Relaxed surfaces of Au2AlGa3 (P4/mmm)

Miller indices refer to the conventional cell with roughly a = 4.3 Å, c = 24.2 Å. A slab's termination, or an adsorbate's site, needn't be the most stable one. Unless it was free, the lattice is the bulk crystal's, which may come from another functional.

A (104) slab (12 Al, 24 Au and 36 Ga atoms), relaxed in r2SCAN:
72
Lattice="4.2854 0 0 0 29.7717 0 0 0 23.0638" pbc="T T F"
Ga 0 7.472 7.104
Ga 2.143 11.176 7.091
Ga 0 14.879 7.097
Ga 2.143 3.735 7.174
Ga 2.143 18.613 7.17
Ga 0 22.373 7.344
Al 0 0.035 7.424
Al 2.143 26.12 7.507
Au 2.143 8.71 7.91
Au 0 12.41 7.913
Au 2.143 16.122 7.919
Au 2.143 1.253 8.004
Au 0 5.012 7.95
Au 0 19.858 8.002
Au 2.143 23.655 8.123
Au 0 27.344 8.131
Ga 0 9.944 8.849
Ga 2.143 13.651 8.834
Ga 0 17.371 8.826
Ga 0 2.547 8.867
Ga 2.143 6.251 8.867
Ga 2.143 21.122 8.854
Al 0 24.854 8.905
Al 2.143 28.594 8.89
Ga 0 5.03 10.604
Ga 2.143 8.731 10.566
Ga 0 12.416 10.558
Ga 2.143 16.109 10.568
Ga 0 19.846 10.65
Ga 2.143 1.308 10.669
Al 2.143 23.595 10.706
Al 0 27.319 10.712
Au 2.143 6.267 11.546
Au 0 9.951 11.532
Au 2.143 13.635 11.518
Au 0 17.34 11.503
Au 0 24.837 11.532
Au 2.143 28.531 11.503
Au 0 2.562 11.561
Au 2.143 21.143 11.561
Ga 0 0.056 12.414
Ga 2.143 18.594 12.395
Al 0 22.355 12.352
Al 2.143 26.079 12.358
Ga 2.143 3.793 12.496
Ga 0 7.486 12.505
Ga 2.143 11.171 12.498
Ga 0 14.872 12.46
Ga 0 2.531 14.238
Ga 2.143 6.252 14.23
Ga 0 9.958 14.215
Ga 2.143 13.652 14.197
Ga 0 17.355 14.197
Al 2.143 21.08 14.174
Al 0 24.82 14.159
Ga 2.143 28.552 14.21
Au 0 22.33 14.932
Au 2.143 26.019 14.94
Au 0 0.045 15.062
Au 2.143 3.781 15.145
Au 0 14.89 15.113
Au 2.143 18.649 15.06
Au 0 7.492 15.151
Au 2.143 11.193 15.153
Al 0 19.867 15.64
Al 2.143 23.554 15.557
Ga 0 27.301 15.719
Ga 2.143 1.289 15.893
Ga 2.143 16.167 15.89
Ga 0 5.023 15.966
Ga 2.143 8.726 15.973
Ga 0 12.43 15.96

A (001) slab (8 Al, 16 Au and 24 Ga atoms), relaxed in r2SCAN:
48
Lattice="6.0604 0 0 0 6.0604 0 0 0 38.5618" pbc="T T F"
Au 0 0 7.773
Ga 1.702 1.702 8.547
Ga 4.358 1.702 8.547
Ga 1.702 4.358 8.547
Ga 4.358 4.358 8.547
Au 3.03 0 10.186
Au 0 3.03 10.186
Ga 1.518 1.518 11.678
Ga 4.542 1.518 11.678
Ga 1.518 4.542 11.678
Ga 4.542 4.542 11.678
Au 3.03 3.03 13.249
Au 0 0 13.256
Ga 1.52 1.52 14.79
Ga 4.541 1.52 14.79
Ga 1.52 4.541 14.79
Ga 4.541 4.541 14.79
Au 3.03 0 16.354
Au 0 3.03 16.354
Al 1.519 1.519 17.798
Al 4.541 1.519 17.798
Al 1.519 4.541 17.798
Al 4.541 4.541 17.798
Au 0 0 19.268
Au 3.03 3.03 19.294
Al 1.511 1.511 20.764
Al 4.549 1.511 20.764
Al 1.511 4.549 20.764
Al 4.549 4.549 20.764
Au 3.03 0 22.208
Au 0 3.03 22.208
Ga 1.51 1.51 23.772
Ga 4.55 1.51 23.772
Ga 1.51 4.55 23.772
Ga 4.55 4.55 23.772
Au 0 0 25.312
Au 3.03 3.03 25.306
Ga 1.512 1.512 26.884
Ga 4.548 1.512 26.884
Ga 1.512 4.548 26.884
Ga 4.548 4.548 26.884
Au 3.03 0 28.376
Au 0 3.03 28.376
Ga 1.328 1.328 30.015
Ga 4.732 1.328 30.015
Ga 1.328 4.732 30.015
Ga 4.732 4.732 30.015
Au 3.03 3.03 30.788

A (103) slab (12 Al, 24 Au and 36 Ga atoms), relaxed in r2SCAN with the first 28 atoms held:
72
Lattice="4.2854 0 0 0 27.5282 0 0 0 26.4804" pbc="T T F"
Au 0 19.523 11.102
Ga 0 24.495 11.305
Ga 2.143 10.836 11.36
Au 2.143 15.928 11.627
Ga 0 7.117 11.82
Al 2.143 20.829 11.792
Au 0 12.19 12.075
Ga 2.143 3.399 12.279
Al 0 17.216 12.307
Au 2.143 8.475 12.537
Ga 0 27.209 12.738
Ga 2.143 13.551 12.794
Au 0 4.758 12.997
Ga 2.143 23.494 13.199
Ga 0 9.836 13.255
Au 2.143 1.041 13.457
Ga 2.143 6.117 13.714
Al 0 19.828 13.686
Au 0 24.855 13.918
Ga 0 2.399 14.174
Al 2.143 16.216 14.202
Au 2.143 21.116 14.367
Ga 2.143 26.208 14.633
Ga 0 12.55 14.689
Au 0 17.522 14.891
Ga 2.143 8.835 15.15
Ga 0 22.493 15.094
Au 2.143 13.927 15.416
Ga 0 16.72 7.351
Ga 2.143 12.922 7.621
Au 2.143 18.129 7.931
Ga 0 9.193 8.074
Au 0 14.279 8.242
Ga 2.143 5.465 8.547
Al 0 19.457 8.472
Au 2.143 10.555 8.714
Ga 2.143 15.62 8.948
Ga 0 1.721 8.994
Au 0 6.82 9.174
Ga 0 11.916 9.409
Ga 2.143 25.499 9.52
Au 2.143 3.082 9.628
Ga 2.143 8.181 9.865
Al 0 21.85 9.861
Au 0 26.868 10.111
Ga 0 4.45 10.329
Al 2.143 18.237 10.448
Au 2.143 23.086 10.544
Ga 2.143 0.716 10.779
Ga 0 14.545 10.885
Al 2.143 18.838 15.589
Ga 0 5.097 15.672
Au 0 10.248 15.922
Al 0 15.165 16.015
Ga 2.143 1.359 16.129
Au 2.143 6.476 16.351
Ga 0 25.156 16.586
Au 0 2.729 16.815
Ga 2.143 11.511 16.8
Ga 0 7.836 16.946
Ga 2.143 21.433 17.04
Au 2.143 26.519 17.279
Ga 2.143 4.092 17.456
Al 0 17.776 17.516
Au 0 22.79 17.744
Ga 0 0.35 17.914
Al 2.143 13.973 18.004
Au 2.143 19.037 18.173
Ga 2.143 24.145 18.374
Au 0 15.346 18.529
Ga 0 20.415 18.795
Al 2.143 16.645 19.037

A (102) slab (12 Al, 24 Au and 36 Ga atoms), relaxed in r2SCAN with the first 32 atoms held:
72
Lattice="4.2854 0 0 0 25.8066 0 0 0 28.3277" pbc="T T F"
Au 2.143 5.024 11.623
Au 2.143 18.058 11.669
Ga 0 6.473 12.133
Ga 2.143 25.773 12.114
Ga 2.143 12.982 12.154
Al 0 19.432 12.153
Au 0 1.418 12.625
Au 0 14.426 12.662
Ga 2.143 2.862 13.133
Al 0 22.218 13.134
Ga 0 9.371 13.154
Ga 2.143 15.878 13.173
Au 2.143 23.592 13.618
Au 2.143 10.82 13.664
Ga 0 25.061 14.135
Ga 2.143 5.761 14.154
Ga 0 12.271 14.175
Al 2.143 18.721 14.174
Au 0 7.21 14.665
Au 0 20.114 14.665
Ga 0 2.15 15.155
Ga 2.143 8.66 15.175
Ga 0 15.166 15.194
Al 2.143 21.507 15.155
Au 2.143 3.601 15.665
Au 2.143 16.635 15.711
Ga 0 5.049 16.175
Ga 2.143 11.559 16.196
Al 0 18.009 16.195
Ga 2.143 24.35 16.156
Au 0 13.003 16.704
Au 0 25.801 16.667
Ga 0 18.207 7.355
Au 2.143 19.69 7.733
Al 0 21.089 8.062
Ga 2.143 14.464 8.162
Au 0 15.902 8.577
Ga 0 10.822 9.148
Ga 2.143 17.339 9.078
Al 0 23.667 9.051
Au 2.143 12.276 9.592
Au 2.143 25.038 9.605
Ga 0 0.74 10.057
Ga 0 13.728 10.075
Ga 2.143 7.22 10.195
Al 2.143 20.186 10.194
Au 0 8.64 10.605
Au 0 21.559 10.673
Ga 0 3.577 11.001
Ga 2.143 10.103 11.08
Ga 0 16.578 11.139
Al 2.143 22.966 11.1
Ga 2.143 1.444 17.183
Al 0 20.814 17.191
Ga 0 7.896 17.26
Ga 2.143 14.443 17.33
Au 2.143 22.172 17.613
Au 2.143 9.369 17.727
Ga 0 10.791 18.109
Ga 0 23.583 18.091
Al 2.143 17.343 18.18
Ga 2.143 4.247 18.279
Au 0 5.704 18.746
Au 0 18.722 18.652
Ga 2.143 7.167 19.163
Al 2.143 20.105 19.225
Ga 0 0.608 19.283
Au 2.143 2.04 19.763
Ga 0 3.501 20.167
Ga 2.143 22.513 20.422
Au 0 24.029 20.601
Ga 2.143 25.488 20.96
